Relaxed structures: I4/mmm In(110) on C2/c Cu6Sn5(001)

11 cells of In(110) on 3 of Cu6Sn5(001), with [3-31] along [010]; the film is strained by +1.2% and −3.3% in the plane and +2.5% along its normal. The learned potential PET-MAD placed the film on the substrate, for up to three pairs of terminations. DFT then relaxed up to 6 Å on each side of the interface, with the rest of the substrate held and the rest of the film rigid, and the same atoms of each slab alone.

The interface (Cu54In55Sn45), relaxed in r2SCAN+rVV10:
154
Lattice="-3.9916 6.0363 0 -11.6969 -12.0727 0 0 0 38.4" pbc="T T F"
Sn -10.109 -8.274 6.77
Sn -7.541 -2.237 6.77
Sn -4.973 3.799 6.77
Sn -13.454 -7.502 7.139
Sn -10.885 -1.466 7.139
Sn -4.325 -1.466 7.139
Cu -13.841 -4.793 7.228
Cu -7.281 -4.793 7.228
Cu -4.713 1.244 7.228
Cu -9.233 -6.107 8.028
Cu -6.665 -0.07 8.028
Cu -0.105 -0.07 8.028
Sn -11.427 -4.508 8.149
Sn -4.867 -4.508 8.149
Sn -2.298 1.528 8.149
Cu -11.3 -7.199 8.96
Cu -8.731 -1.163 8.96
Cu -2.171 -1.163 8.96
Sn -11.024 -9.857 9.373
Cu -13.506 -5.998 9.415
Cu -6.946 -5.998 9.415
Sn -8.456 -3.82 9.373
Cu -4.378 0.039 9.415
Sn -5.888 2.216 9.373
Cu -13.267 -8.515 9.816
Cu -10.699 -2.478 9.816
Cu -4.139 -2.478 9.816
Sn -9.057 -7.382 10.387
Sn -6.489 -1.346 10.387
Sn -3.92 4.69 10.387
Cu -12.562 -3.97 10.694
Cu -6.002 -3.97 10.694
Cu -3.434 2.066 10.694
Sn -12.082 -6.559 11.508
Sn -9.513 -0.523 11.508
Sn -2.953 -0.523 11.508
Cu -14.464 -5.226 11.758
Cu -7.904 -5.226 11.758
Cu -5.335 0.81 11.758
Sn -12.843 -9.896 12.046
Sn -10.274 -3.86 12.046
Sn -7.706 2.177 12.046
Cu -9.788 -6.505 12.814
Cu -7.219 -0.469 12.814
Cu -0.659 -0.469 12.814
Sn -9.315 -9.151 13.141
Sn -6.747 -3.115 13.141
Sn -4.178 2.922 13.141
Cu -11.692 -7.945 13.731
Cu -9.123 -1.909 13.731
Cu -2.563 -1.909 13.731
Cu -11.427 -10.485 14.187
Sn -13.978 -6.627 14.187
Sn -7.418 -6.627 14.187
Cu -8.858 -4.449 14.187
Sn -4.849 -0.59 14.187
Cu -6.29 1.588 14.187
Cu -11.091 -3.21 14.642
Cu -4.531 -3.21 14.642
Cu -1.963 2.826 14.642
Sn -10.926 -5.851 15.218
Sn -8.35 0.183 15.229
Sn -1.8 0.181 15.218
Cu -13.165 -4.388 15.543
Cu -6.606 -4.389 15.529
Cu -4.037 1.641 15.552
Sn -8.841 -2.936 16.326
Sn -6.276 3.083 16.343
Sn -11.417 -8.991 16.352
Cu -15.079 -5.634 16.581
Cu -8.52 -5.625 16.578
Cu -5.947 0.402 16.602
Sn -8.242 -8.327 16.854
Sn -5.655 -2.295 16.866
Sn -3.088 3.745 16.869
Cu -10.454 -6.849 17.643
Cu -1.317 -0.827 17.646
Cu -7.865 -0.834 17.67
Sn -6.116 -5.421 17.948
Sn -12.687 -5.387 17.99
Sn -3.529 0.616 17.998
Cu -9.956 -1.988 18.548
Cu -12.516 -8.021 18.565
Cu -3.405 -2.014 18.573
Cu -8.212 -6.794 18.932
Sn -12.229 -10.643 19.025
Cu -14.768 -6.782 18.967
Sn -9.648 -4.578 19.001
Cu -5.627 -0.776 18.985
Sn -7.082 1.41 19.073
Cu -11.961 -3.252 19.423
Cu -5.37 -3.341 19.427
Cu -2.783 2.757 19.446
Sn -7.68 -2.188 20.088
Sn -5.132 3.899 20.052
Sn -10.324 -8.015 20.193
Cu -7.298 -4.818 20.288
Cu -13.873 -4.684 20.294
Cu -4.683 1.257 20.279
In -10.739 -1.399 21.142
In -13.276 -7.211 21.155
In -4.316 -1.436 21.239
In -5.139 -4.68 21.813
In -11.733 -4.298 21.889
In -9.139 -5.798 22.032
In -2.769 1.958 22.029
In -11.243 -10.071 22.43
In -6.178 0.944 22.368
In -1.416 -0.758 22.57
In -8.235 -1.921 22.935
In -3.624 -2.87 23.991
In -13.13 -7.927 24.088
In -6.961 -7.133 24.275
In -10.053 -7.679 24.445
In -6.491 -4.037 24.544
In -3.815 0.152 24.492
In -12.911 -4.784 24.637
In -9.731 -4.207 24.623
In -4.381 3.249 24.59
In -12.159 -11.221 24.993
In -6.911 -0.273 25.012
In -10.674 -9.275 27.124
In -14.278 -6.531 27.124
In -11.062 -5.982 27.124
In -7.847 -5.433 27.124
In -11.451 -2.69 27.124
In -8.235 -2.141 27.124
In -5.02 -1.592 27.124
In -1.805 -1.043 27.124
In -8.623 1.152 27.124
In -5.408 1.7 27.124
In -2.193 2.249 27.124
In -12.081 -11.196 29.48
In -12.47 -7.903 29.48
In -9.254 -7.355 29.48
In -12.858 -4.611 29.48
In -9.643 -4.062 29.48
In -6.427 -3.513 29.48
In -3.212 -2.965 29.48
In -10.031 -0.77 29.48
In -6.815 -0.221 29.48
In -3.6 0.328 29.48
In -3.988 3.62 29.48
In -10.67 -9.274 31.861
In -14.273 -6.531 31.861
In -11.058 -5.982 31.861
In -7.843 -5.433 31.861
In -11.446 -2.689 31.861
In -8.231 -2.141 31.861
In -5.015 -1.592 31.861
In -1.8 -1.043 31.861
In -8.619 1.152 31.861
In -5.404 1.701 31.861
In -2.188 2.25 31.861

The strained slab of I4/mmm In(110) alone (In55), relaxed in r2SCAN+rVV10:
55
Lattice="-3.9916 6.0363 0 -11.6969 -12.0727 0 0 0 23.04" pbc="T T F"
In -10.872 -9.377 6.667
In -14.476 -6.633 6.667
In -11.261 -6.084 6.667
In -8.045 -5.535 6.667
In -11.649 -2.791 6.667
In -8.433 -2.243 6.667
In -5.218 -1.694 6.667
In -2.003 -1.145 6.667
In -8.822 1.05 6.667
In -5.606 1.599 6.667
In -2.391 2.147 6.667
In -12.675 -8.005 9.066
In -9.46 -7.456 9.066
In -13.063 -4.713 9.066
In -9.848 -4.164 9.066
In -6.632 -3.615 9.066
In -3.417 -3.066 9.066
In -10.236 -0.871 9.066
In -7.021 -0.323 9.066
In -3.805 0.226 9.066
In -0.59 0.775 9.066
In -4.193 3.519 9.066
In -10.871 -9.375 11.52
In -14.474 -6.631 11.52
In -11.259 -6.083 11.52
In -8.043 -5.534 11.52
In -11.647 -2.79 11.52
In -8.432 -2.241 11.52
In -5.216 -1.693 11.52
In -2.001 -1.144 11.52
In -8.82 1.051 11.52
In -5.604 1.6 11.52
In -2.389 2.149 11.52
In -12.666 -8.004 13.876
In -9.451 -7.455 13.876
In -13.054 -4.711 13.876
In -9.839 -4.163 13.876
In -6.623 -3.614 13.876
In -3.408 -3.065 13.876
In -10.227 -0.87 13.876
In -7.012 -0.321 13.876
In -3.796 0.227 13.876
In -0.581 0.776 13.876
In -4.184 3.52 13.876
In -10.866 -9.375 16.257
In -14.47 -6.631 16.257
In -11.254 -6.082 16.257
In -8.039 -5.534 16.257
In -11.642 -2.79 16.257
In -8.427 -2.241 16.257
In -5.212 -1.692 16.257
In -1.996 -1.144 16.257
In -8.815 1.052 16.257
In -5.6 1.6 16.257
In -2.385 2.149 16.257

The interface (Cu54In55Sn45), relaxed in r2SCAN+rVV10:
154
Lattice="-3.9916 6.0363 0 -11.6969 -12.0727 0 0 0 38.4" pbc="T T F"
Sn -11.291 -4.771 6.741
Sn -4.731 -4.771 6.741
Sn -2.163 1.266 6.741
Cu -11.368 -7.269 7.366
Cu -8.8 -1.233 7.366
Cu -2.24 -1.233 7.366
Sn -10.939 -9.843 7.586
Sn -8.371 -3.807 7.586
Sn -5.802 2.23 7.586
Cu -13.493 -5.968 7.691
Cu -6.933 -5.968 7.691
Cu -4.365 0.068 7.691
Cu -13.319 -8.531 8.051
Cu -10.751 -2.495 8.051
Cu -4.191 -2.495 8.051
Sn -9.063 -7.261 8.47
Sn -6.494 -1.225 8.47
Sn -3.926 4.812 8.47
Cu -12.586 -3.913 9.015
Cu -6.026 -3.913 9.015
Cu -3.457 2.123 9.015
Sn -12.131 -6.53 9.823
Sn -9.562 -0.494 9.823
Sn -3.002 -0.494 9.823
Cu -14.484 -5.193 10.044
Cu -7.924 -5.193 10.044
Cu -5.356 0.843 10.044
Sn -12.812 -9.913 10.257
Sn -10.244 -3.877 10.257
Sn -7.675 2.159 10.257
Cu -9.79 -6.514 11.042
Cu -7.221 -0.478 11.042
Cu -0.661 -0.478 11.042
Sn -9.319 -9.104 11.392
Sn -6.751 -3.068 11.392
Sn -4.183 2.969 11.392
Cu -11.692 -7.945 11.982
Cu -9.123 -1.909 11.982
Cu -2.563 -1.909 11.982
Cu -11.427 -10.485 12.437
Sn -13.978 -6.627 12.437
Sn -7.418 -6.627 12.437
Cu -8.858 -4.449 12.437
Sn -4.849 -0.59 12.437
Cu -6.29 1.588 12.437
Cu -11.091 -3.21 12.893
Cu -4.531 -3.21 12.893
Cu -1.963 2.826 12.893
Sn -10.912 -5.869 13.482
Sn -8.344 0.167 13.482
Sn -1.784 0.167 13.482
Cu -13.162 -4.398 13.81
Cu -6.602 -4.398 13.81
Cu -4.033 1.638 13.81
Sn -11.414 -8.951 14.578
Sn -8.845 -2.915 14.578
Sn -6.277 3.122 14.578
Cu -15.076 -5.631 14.866
Cu -8.516 -5.631 14.866
Cu -5.948 0.405 14.866
Sn -8.209 -8.339 15.135
Sn -5.626 -2.306 15.145
Sn -3.071 3.72 15.141
Cu -10.441 -6.857 15.909
Cu -7.856 -0.834 15.914
Cu -1.313 -0.817 15.915
Sn -12.66 -5.413 16.251
Sn -6.091 -5.413 16.25
Sn -3.543 0.62 16.257
Cu -12.518 -8.047 16.806
Cu -9.932 -2.013 16.823
Cu -3.374 -2.017 16.835
Cu -14.754 -6.796 17.215
Cu -8.184 -6.81 17.235
Sn -7.054 1.411 17.242
Sn -12.197 -10.635 17.288
Sn -9.622 -4.619 17.254
Cu -5.6 -0.791 17.271
Cu -11.896 -3.296 17.721
Cu -2.786 2.728 17.746
Cu -5.322 -3.327 17.767
Sn -10.292 -8.174 18.319
Sn -7.722 -2.148 18.335
Sn -5.136 3.93 18.341
Cu -7.216 -4.756 18.603
Cu -13.759 -4.734 18.612
Cu -4.682 1.294 18.621
Sn -13.391 -7.354 19.391
Sn -10.785 -1.317 19.416
Sn -4.254 -1.39 19.493
Cu -11.725 -11.986 19.582
Cu -9.154 -6.039 19.581
Cu -6.616 -0.006 19.58
Sn -11.404 -4.626 19.992
Sn -2.366 1.398 20.039
Sn -4.93 -4.587 20.15
Cu -11.117 -7.29 20.678
Cu -8.498 -1.253 20.699
Cu -1.943 -1.15 20.692
In -5.86 2.181 20.939
In -10.458 -9.95 21.119
In -7.964 -4.137 21.156
In -6.17 -1.701 21.961
In -3.67 5.275 22.1
In -8.955 -7.015 22.174
In -13.072 -8.838 22.254
In -10.324 -2.647 22.274
In -3.971 0.484 22.583
In -12.156 -5.733 22.678
In -8.668 0.203 22.949
In -2.358 -1.977 23.242
In -4.821 -3.173 24.393
In -9.738 -4.995 24.538
In -12.643 -3.223 24.486
In -1.536 0.967 24.503
In -7.912 -2.485 24.656
In -4.001 3.008 24.699
In -11.458 -7.992 24.777
In -6.928 -6.555 24.772
In -14.255 -6.05 24.849
In -6.173 0.435 24.783
In -10.86 -9.993 27.096
In -13.738 -8.347 27.096
In -9.096 -7.249 27.096
In -11.974 -5.603 27.096
In -7.332 -4.505 27.096
In -10.21 -2.859 27.096
In -5.569 -1.761 27.096
In -0.927 -0.664 27.096
In -8.446 -0.115 27.096
In -3.805 0.982 27.096
In -6.683 2.629 27.096
In -11.419 -7.804 29.452
In -6.777 -6.706 29.452
In -14.297 -6.158 29.452
In -9.655 -5.06 29.452
In -5.013 -3.963 29.452
In -12.533 -3.414 29.452
In -7.891 -2.316 29.452
In -3.25 -1.219 29.452
In -6.127 0.427 29.452
In -1.486 1.525 29.452
In -4.364 3.171 29.452
In -10.862 -9.997 31.833
In -13.74 -8.351 31.833
In -9.098 -7.253 31.833
In -11.976 -5.607 31.833
In -7.335 -4.509 31.833
In -10.212 -2.863 31.833
In -5.571 -1.765 31.833
In -0.929 -0.668 31.833
In -8.448 -0.119 31.833
In -3.807 0.978 31.833
In -6.685 2.625 31.833

The interface (Cu54In55Sn45), relaxed in r2SCAN+rVV10:
154
Lattice="-3.9916 6.0363 0 -11.6969 -12.0727 0 0 0 38.4" pbc="T T F"
Sn -11.519 -4.595 6.736
Sn -4.959 -4.596 6.736
Sn -2.39 1.441 6.736
Cu -9.274 -5.89 6.794
Cu -6.705 0.147 6.794
Cu -0.145 0.147 6.794
Cu -11.294 -7.148 7.5
Cu -8.726 -1.112 7.5
Cu -2.166 -1.112 7.5
Sn -10.89 -9.738 7.759
Cu -13.524 -5.982 7.822
Cu -6.964 -5.982 7.822
Sn -8.322 -3.702 7.759
Cu -4.395 0.054 7.822
Sn -5.754 2.334 7.759
Cu -13.242 -8.531 8.209
Cu -10.674 -2.495 8.209
Cu -4.114 -2.495 8.209
Sn -9 -7.396 8.839
Sn -6.431 -1.36 8.839
Sn -3.863 4.676 8.839
Cu -12.546 -3.967 9.195
Cu -5.985 -3.967 9.195
Cu -3.417 2.069 9.195
Sn -12.134 -6.554 9.966
Sn -9.566 -0.517 9.966
Sn -3.006 -0.517 9.966
Cu -14.485 -5.2 10.215
Cu -7.925 -5.2 10.215
Cu -5.357 0.836 10.215
Sn -12.794 -9.907 10.447
Sn -10.225 -3.871 10.447
Sn -7.657 2.166 10.447
Cu -9.8 -6.515 11.255
Cu -7.231 -0.478 11.255
Cu -0.671 -0.478 11.255
Sn -9.315 -9.151 11.584
Sn -6.747 -3.115 11.584
Sn -4.178 2.922 11.584
Cu -11.692 -7.945 12.174
Cu -9.123 -1.909 12.174
Cu -2.563 -1.909 12.174
Cu -11.427 -10.485 12.629
Sn -13.978 -6.627 12.629
Sn -7.418 -6.627 12.629
Cu -8.858 -4.449 12.629
Sn -4.849 -0.59 12.629
Cu -6.29 1.588 12.629
Cu -11.091 -3.21 13.084
Cu -4.531 -3.21 13.084
Cu -1.963 2.826 13.084
Sn -10.912 -5.869 13.674
Sn -8.344 0.167 13.674
Sn -1.784 0.167 13.674
Cu -13.162 -4.398 14.001
Cu -6.602 -4.398 14.001
Cu -4.033 1.638 14.001
Sn -11.414 -8.951 14.77
Sn -8.845 -2.915 14.77
Sn -6.277 3.122 14.77
Cu -15.071 -5.635 15.033
Cu -8.518 -5.633 15.041
Cu -5.943 0.393 15.023
Sn -8.211 -8.335 15.332
Sn -5.639 -2.314 15.328
Sn -3.066 3.731 15.339
Cu -10.428 -6.872 16.118
Cu -7.859 -0.844 16.105
Cu -1.298 -0.827 16.11
Sn -12.67 -5.428 16.433
Sn -6.106 -5.438 16.427
Sn -3.53 0.613 16.429
Cu -9.928 -2.018 17.035
Cu -3.364 -2.016 17.021
Cu -12.485 -8.043 17.054
Sn -12.193 -10.643 17.419
Cu -14.748 -6.816 17.441
Sn -9.627 -4.618 17.439
Cu -5.622 -0.791 17.415
Sn -7.075 1.416 17.397
Cu -8.189 -6.819 17.453
Cu -11.931 -3.313 17.871
Cu -5.347 -3.318 17.906
Cu -2.77 2.742 17.92
Sn -10.296 -8.156 18.647
Sn -7.728 -2.149 18.614
Sn -5.167 3.911 18.617
Cu -7.193 -4.773 18.798
Cu -13.781 -4.704 18.839
Cu -4.623 1.31 18.776
Sn -13.247 -7.257 19.602
Sn -10.8 -1.465 19.648
Sn -4.135 -1.282 19.576
Cu -6.575 0.033 19.638
Cu -9.136 -5.995 19.744
Cu -0.049 0.016 19.665
Sn -4.904 -4.878 20.171
Sn -11.414 -4.678 20.159
Sn -2.305 1.308 20.223
In -5.526 1.911 21.247
In -10.657 -10.418 21.445
In -7.961 -4.261 21.414
In -10.027 -7.281 21.843
In -7.033 -1.368 21.806
In -4.631 4.789 21.928
In -12.946 -8.522 22.231
In -4.188 -2.827 22.192
In -10.097 -0.81 22.515
In -11.998 -3.609 22.861
In -3.504 0.273 22.857
In -14.005 -6.101 24.033
In -9.055 -3.288 24.277
In -5.994 2.356 24.311
In -6.303 -4.493 24.532
In -8.333 -7.191 24.6
In -11.008 -5.858 24.562
In -7.818 -0.181 24.594
In -2.998 2.848 24.552
In -11.084 -9.231 24.727
In -5.161 -1.518 24.717
In -1.335 -0.312 24.895
In -8.883 -8.886 27.199
In -11.76 -7.239 27.199
In -7.119 -6.142 27.199
In -14.638 -5.593 27.199
In -9.996 -4.496 27.199
In -5.355 -3.398 27.199
In -8.233 -1.752 27.199
In -3.591 -0.654 27.199
In -6.469 0.992 27.199
In -1.827 2.089 27.199
In -4.705 3.736 27.199
In -11.205 -9.441 29.555
In -14.083 -7.794 29.555
In -9.441 -6.697 29.555
In -12.319 -5.051 29.555
In -7.678 -3.953 29.555
In -3.036 -2.856 29.555
In -10.555 -2.307 29.555
In -5.914 -1.209 29.555
In -1.272 -0.112 29.555
In -8.792 0.437 29.555
In -4.15 1.534 29.555
In -8.885 -8.89 31.936
In -11.763 -7.244 31.936
In -7.121 -6.146 31.936
In -14.64 -5.597 31.936
In -9.999 -4.5 31.936
In -5.357 -3.402 31.936
In -8.235 -1.756 31.936
In -3.593 -0.658 31.936
In -6.471 0.988 31.936
In -1.829 2.085 31.936
In -4.707 3.732 31.936
